Relaxed structures: Pnma YFeO3(100) on Pca21 HfO2(110)

1 cell of YFeO3(100) on 1 of HfO2(110), with [001] along [001]; the film is strained by −4.1% and −4.3% in the plane and +4.1% along its normal. The learned potential PET-MAD placed the film on the substrate, for up to three pairs of terminations. DFT then relaxed up to 6 Å on each side of the interface, with the rest of the substrate held and the rest of the film rigid, and the same atoms of each slab alone.

The interface (16 Fe, 20 Hf, 88 O and 16 Y atoms), relaxed in r2SCAN+rVV10:
140
Lattice="5.0371 0 0 0 7.2403 0 0 0 56" pbc="T T F"
O 2.795 5.448 7.444
Hf 2.341 3.586 8.21
O 1.345 1.646 8.33
O 3.802 1.599 8.328
Hf 2.594 7.216 8.377
O 0.573 4.338 8.489
O 1.236 6.777 9.831
O 3.14 4.017 9.915
Hf 0.006 1.331 9.953
O 3.785 6.713 9.984
Hf 0.004 5.002 10.271
O 0.665 3.06 10.792
O 3.188 1.602 11.147
Hf 2.492 6.926 11.729
Hf 2.506 3.368 11.86
O 0.689 0.696 12.036
O 1.266 5.207 11.983
O 3.778 5.075 12.085
O 3.213 0.195 13.533
O 1.261 3.036 13.498
O 3.779 2.921 13.608
Hf 0.003 4.745 13.754
Hf 0.003 1.247 13.881
O 0.694 6.545 14.387
O 3.213 5.05 14.82
Hf 2.522 3.107 15.326
Hf 2.522 6.85 15.454
O 1.261 1.434 15.599
O 3.779 1.319 15.71
O 0.694 4.16 15.674
O 1.261 6.509 17.115
O 3.213 3.668 17.15
O 3.779 6.394 17.225
Hf 0.003 0.978 17.371
Hf 0.003 4.721 17.499
O 0.694 2.778 18.005
O 3.213 1.283 18.437
Hf 2.522 6.581 18.943
Hf 2.522 3.083 19.071
O 1.261 4.907 19.217
O 0.694 0.393 19.291
O 3.779 4.792 19.327
O 1.266 2.766 20.735
O 3.184 7.078 20.767
O 3.76 2.694 20.877
Hf 0.035 4.434 20.993
Hf 4.991 0.95 21.087
O 0.669 6.255 21.553
O 3.437 4.773 22.424
Hf 2.555 2.8 22.652
O 3.736 1.019 22.83
O 1.21 1.211 22.784
Hf 2.373 6.637 22.755
O 0.876 3.944 22.976
O 0.926 6.337 24.271
Hf 4.585 4.823 24.362
O 3.45 6.429 24.444
O 3.627 2.942 24.456
Hf 4.907 0.815 24.575
O 1.324 1.749 25.654
O 4.052 0.747 26.433
O 4.218 4.782 26.368
Y 3.113 2.759 26.79
O 1.218 6.4 27.213
Fe 0.732 0.989 27.444
Fe 0.652 4.673 27.682
O 0.103 2.822 27.782
Y 3.301 6.422 27.841
O 2.314 1.388 28.522
O 2.332 4.198 28.473
O 4.824 0.578 29.272
O 4.806 5.018 29.314
Y 0.796 2.74 29.889
O 2.628 6.402 30.059
Fe 3.207 0.975 30.304
Fe 3.182 4.601 30.35
O 3.742 2.792 30.587
Y 0.57 6.431 30.876
O 1.611 1.345 31.464
O 1.598 4.208 31.452
O 4.117 0.603 32.172
O 4.117 4.963 32.17
Y 3.084 2.783 32.781
O 1.227 6.403 33.042
Fe 0.681 0.973 33.268
Fe 0.682 4.594 33.267
O 0.135 2.783 33.492
Y 3.316 6.403 33.754
O 2.281 1.342 34.363
O 2.282 4.223 34.364
O 4.799 0.604 35.08
O 4.8 4.962 35.081
Y 0.796 2.784 35.69
O 2.652 6.403 35.952
Fe 3.198 0.973 36.177
Fe 3.198 4.593 36.177
O 3.745 2.783 36.401
Y 0.564 6.404 36.663
O 1.598 1.343 37.272
O 1.598 4.222 37.275
O 4.117 0.603 37.991
O 4.117 4.963 37.99
Y 3.084 2.783 38.6
O 1.227 6.403 38.861
Fe 0.681 0.973 39.087
Fe 0.682 4.594 39.086
O 0.135 2.783 39.311
Y 3.316 6.403 39.573
O 2.281 1.342 40.182
O 2.282 4.223 40.184
O 4.799 0.604 40.9
O 4.8 4.962 40.901
Y 0.796 2.784 41.51
O 2.652 6.403 41.771
Fe 3.198 0.973 41.997
Fe 3.198 4.593 41.996
O 3.745 2.783 42.221
Y 0.564 6.404 42.483
O 1.598 1.343 43.092
O 1.598 4.222 43.094
O 4.117 0.58 43.752
O 4.116 4.985 43.751
Y 3.062 2.783 44.399
O 1.197 6.404 44.7
Fe 0.647 0.98 44.883
Fe 0.648 4.588 44.883
O 0.137 2.783 45.093
Y 3.338 6.402 45.334
O 2.258 1.299 45.937
O 2.258 4.265 45.939
O 4.707 0.592 46.583
O 4.707 4.975 46.583
Y 0.699 2.785 47.386
Fe 3.058 1.053 47.697
Fe 3.057 4.515 47.699
O 3.683 2.785 48.071
O 3.214 6.404 48.147
Y 0.54 6.405 48.189
O 1.433 1.108 48.616
O 1.43 4.461 48.619

The strained slab of Pnma YFeO3(100) alone (16 Fe, 48 O and 16 Y atoms), relaxed in r2SCAN+rVV10:
80
Lattice="5.0371 0 0 0 7.2403 0 0 0 35.84" pbc="T T F"
O 3.953 0.839 6.901
O 3.953 4.743 6.902
O 0.711 2.791 7.385
Y 3.092 2.791 7.353
O 1.186 6.411 7.397
Fe 0.576 0.891 7.773
Fe 0.576 4.69 7.774
Y 3.231 6.411 8.163
O 2.231 1.369 8.938
O 2.232 4.213 8.938
O 4.811 0.633 9.554
O 4.812 4.95 9.554
Y 0.845 2.791 10.165
O 2.658 6.412 10.427
Fe 3.195 0.98 10.653
Fe 3.195 4.603 10.653
O 3.779 2.791 10.86
Y 0.566 6.412 11.149
O 1.606 1.385 11.768
O 1.606 4.198 11.768
O 4.133 0.612 12.458
O 4.133 4.973 12.457
Y 3.1 2.792 13.067
O 1.243 6.412 13.329
Fe 0.697 0.982 13.554
Fe 0.698 4.603 13.553
O 0.151 2.793 13.778
Y 3.332 6.412 14.04
O 2.297 1.352 14.649
O 2.298 4.233 14.651
O 4.815 0.613 15.367
O 4.816 4.971 15.368
Y 0.812 2.793 15.977
O 2.668 6.412 16.238
Fe 3.214 0.982 16.464
Fe 3.214 4.602 16.463
O 3.761 2.792 16.688
Y 0.58 6.413 16.95
O 1.614 1.353 17.559
O 1.614 4.231 17.561
O 4.133 0.612 18.277
O 4.133 4.973 18.276
Y 3.1 2.792 18.887
O 1.243 6.412 19.148
Fe 0.697 0.982 19.373
Fe 0.698 4.603 19.373
O 0.151 2.793 19.597
Y 3.332 6.412 19.86
O 2.297 1.352 20.469
O 2.298 4.233 20.47
O 4.815 0.613 21.186
O 4.816 4.971 21.187
Y 0.812 2.793 21.796
O 2.668 6.412 22.058
Fe 3.214 0.982 22.283
Fe 3.214 4.602 22.282
O 3.761 2.792 22.507
Y 0.58 6.413 22.769
O 1.614 1.353 23.378
O 1.614 4.231 23.381
O 4.133 0.589 24.038
O 4.132 4.994 24.038
Y 3.078 2.792 24.686
O 1.213 6.413 24.986
Fe 0.663 0.989 25.17
Fe 0.664 4.597 25.17
O 0.153 2.793 25.379
Y 3.354 6.412 25.621
O 2.274 1.308 26.223
O 2.274 4.274 26.225
O 4.723 0.601 26.869
O 4.723 4.984 26.869
Y 0.715 2.795 27.672
Fe 3.074 1.063 27.983
Fe 3.073 4.524 27.985
O 3.699 2.794 28.358
O 3.23 6.413 28.434
Y 0.556 6.414 28.476
O 1.449 1.117 28.903
O 1.446 4.47 28.905

The interface (16 Fe, 20 Hf, 88 O and 16 Y atoms), relaxed in r2SCAN+rVV10:
140
Lattice="5.0371 0 0 0 7.2403 0 0 0 53.76" pbc="T T F"
O 3.401 0.472 6.731
O 1.214 3.314 6.699
O 3.82 3.242 6.875
Hf 0.032 4.904 7.142
Hf 4.978 1.577 7.176
O 0.848 6.813 7.222
O 3.265 5.319 8.034
Hf 2.527 3.36 8.452
Hf 2.541 7.155 8.475
O 1.272 1.675 8.801
O 3.815 1.631 8.91
O 0.751 4.509 8.902
O 3.223 3.944 10.323
O 1.259 6.786 10.276
O 3.778 6.698 10.417
Hf 0.021 1.244 10.589
Hf 5.015 5.037 10.736
O 0.703 3.073 11.185
O 3.213 1.577 11.629
Hf 2.522 6.875 12.135
Hf 2.522 3.377 12.263
O 1.261 5.201 12.408
O 0.694 0.687 12.483
O 3.779 5.086 12.519
O 1.261 3.036 13.924
O 3.213 0.195 13.959
O 3.779 2.921 14.034
Hf 0.003 4.745 14.18
Hf 0.003 1.247 14.308
O 0.694 6.545 14.814
O 3.213 5.05 15.246
Hf 2.522 3.107 15.752
Hf 2.522 6.85 15.88
O 1.261 1.434 16.026
O 3.779 1.319 16.136
O 0.694 4.16 16.101
O 1.261 6.509 17.541
O 3.213 3.668 17.576
O 3.779 6.394 17.651
Hf 0.003 0.978 17.797
Hf 0.003 4.721 17.925
O 0.696 2.779 18.414
O 3.246 1.289 18.891
Hf 2.512 6.563 19.337
Hf 2.503 3.097 19.494
O 1.252 4.925 19.625
O 0.761 0.433 19.726
O 3.782 4.766 19.792
O 3.341 6.981 21.134
O 1.213 2.868 21.189
O 3.716 2.679 21.257
Hf 5.008 1.012 21.543
Hf 4.99 4.465 21.534
O 0.736 6.209 22.092
O 3.333 4.749 22.906
O 1.32 1.112 23.034
Hf 2.461 2.751 22.984
Hf 2.546 6.724 22.974
O 3.805 1.073 23.226
O 0.691 3.817 23.597
O 3.061 2.718 24.98
O 3.06 6.582 24.978
Y 4.181 4.611 25.198
O 0.991 1.015 25.73
Fe 1.497 2.79 26.102
Y 3.938 1.037 26.213
O 1.912 4.663 26.177
Fe 1.525 6.524 26.19
O 4.863 3.231 26.983
O 4.869 6.057 26.994
O 2.357 2.449 27.791
O 2.372 6.852 27.827
Y 1.359 4.632 28.387
O 4.567 1.028 28.51
Fe 4.006 2.829 28.782
Fe 4.022 6.464 28.794
O 3.457 4.647 29.058
Y 1.583 1.036 29.378
O 0.542 3.212 29.944
O 0.546 6.074 29.946
O 3.068 2.467 30.657
O 3.068 6.827 30.656
Y 4.101 4.647 31.266
O 0.921 1.027 31.527
Fe 1.467 2.837 31.753
Fe 1.466 6.457 31.752
O 2.013 4.647 31.977
Y 3.869 1.027 32.239
O 4.904 3.206 32.848
O 4.903 6.087 32.85
O 2.386 2.468 33.565
O 2.385 6.826 33.567
Y 1.352 4.647 34.175
O 4.533 1.026 34.437
Fe 3.987 2.837 34.662
Fe 3.987 6.457 34.662
O 3.44 4.647 34.886
Y 1.584 1.027 35.149
O 0.55 3.207 35.757
O 0.55 6.086 35.76
O 3.068 2.467 36.476
O 3.068 6.827 36.475
Y 4.101 4.647 37.085
O 0.921 1.027 37.346
Fe 1.467 2.837 37.572
Fe 1.466 6.457 37.571
O 2.013 4.647 37.796
Y 3.869 1.027 38.059
O 4.904 3.206 38.667
O 4.903 6.087 38.669
O 2.386 2.468 39.385
O 2.385 6.826 39.386
Y 1.352 4.647 39.995
O 4.533 1.026 40.256
Fe 3.987 2.837 40.482
Fe 3.987 6.457 40.481
O 3.44 4.647 40.706
Y 1.584 1.027 40.968
O 0.55 3.207 41.577
O 0.55 6.086 41.58
O 3.068 2.444 42.237
O 3.069 6.849 42.236
Y 4.123 4.647 42.884
O 0.951 1.028 43.185
Fe 1.501 2.844 43.368
Fe 1.5 6.452 43.368
O 2.011 4.647 43.578
Y 3.847 1.026 43.82
O 4.927 3.163 44.422
O 4.927 6.128 44.424
O 2.478 2.456 45.068
O 2.478 6.838 45.068
Y 1.449 4.649 45.871
Fe 4.127 2.917 46.182
Fe 4.128 6.379 46.184
O 3.971 1.028 46.632
O 3.503 4.648 46.557
Y 1.608 1.029 46.674
O 0.715 2.971 47.102
O 0.718 6.325 47.104
